Relaxed surfaces of NiIrO4 (Cmmm)

Miller indices refer to the conventional cell with roughly a = 6.4 Å, b = 6.5 Å, c = 3.1 Å. A slab's termination, or an adsorbate's site, needn't be the most stable one. Unless it was free, the lattice is the bulk crystal's, which may come from another functional.

A (010) slab (4 Ir, 4 Ni and 16 O atoms), relaxed in r2SCAN:
24
Lattice="3.0681 0 0 0 6.1871 0 0 0 26.416" pbc="T T F"
O 0 0 7.141
Ir 1.534 0 8.334
O 1.534 1.893 8.326
O 1.534 4.294 8.326
Ni 0 3.094 8.497
O 0 0 9.57
O 0 3.094 10.414
Ni 0 0 11.551
O 1.534 1.238 11.586
Ir 1.534 3.094 11.648
O 1.534 4.949 11.586
O 0 3.094 12.881
O 0 0 13.535
Ir 1.534 0 14.768
O 1.534 1.855 14.83
O 1.534 4.332 14.83
Ni 0 3.094 14.865
O 0 0 16.001
O 0 3.094 16.846
Ni 0 0 17.918
O 1.534 1.2 18.09
Ir 1.534 3.094 18.082
O 1.534 4.987 18.09
O 0 3.094 19.276

A (010) slab with Cl added as an adsorbate (1 Cl, 8 Ir, 8 Ni and 32 O atoms, net moment 0.6 μB), relaxed in r2SCAN with the first 34 atoms held:
49
Lattice="6.1362 0 0 0 6.1871 0 0 0 26.416" pbc="T T F"
O 0 0 5.891
O 3.068 0 5.891
Ir 1.534 0 7.084
Ir 4.602 0 7.084
O 1.534 1.893 7.076
O 4.602 1.893 7.076
O 1.534 4.294 7.076
O 4.602 4.294 7.076
Ni 0 3.094 7.247
Ni 3.068 3.094 7.247
O 0 0 8.32
O 3.068 0 8.32
O 0 3.094 9.164
O 3.068 3.094 9.164
Ni 0 0 10.301
Ni 3.068 0 10.301
O 1.534 1.238 10.336
O 4.602 1.238 10.336
O 1.534 4.949 10.336
O 4.602 4.949 10.336
Ir 1.534 3.094 10.398
Ir 4.602 3.094 10.398
O 0 3.094 11.631
O 3.068 3.094 11.631
O 0 0 12.285
O 3.068 0 12.285
Ir 1.534 0 13.518
Ir 4.602 0 13.518
O 1.534 1.855 13.58
O 4.602 1.855 13.58
Ni 0 3.094 13.615
Ni 3.068 3.094 13.615
O 1.534 4.332 13.58
O 4.602 4.332 13.58
O 3.068 0.002 14.732
O 0 0.002 14.776
O 0 3.085 15.581
O 3.068 3.087 15.572
Ni 3.068 6.181 16.636
O 1.55 1.21 16.738
O 4.586 1.21 16.738
O 1.547 4.968 16.719
O 4.589 4.968 16.719
Ni 0 6.185 16.69
Ir 1.533 3.09 16.816
Ir 4.603 3.09 16.816
O 0 3.093 18.008
O 3.068 3.097 18.003
Cl 0 6.18 18.843
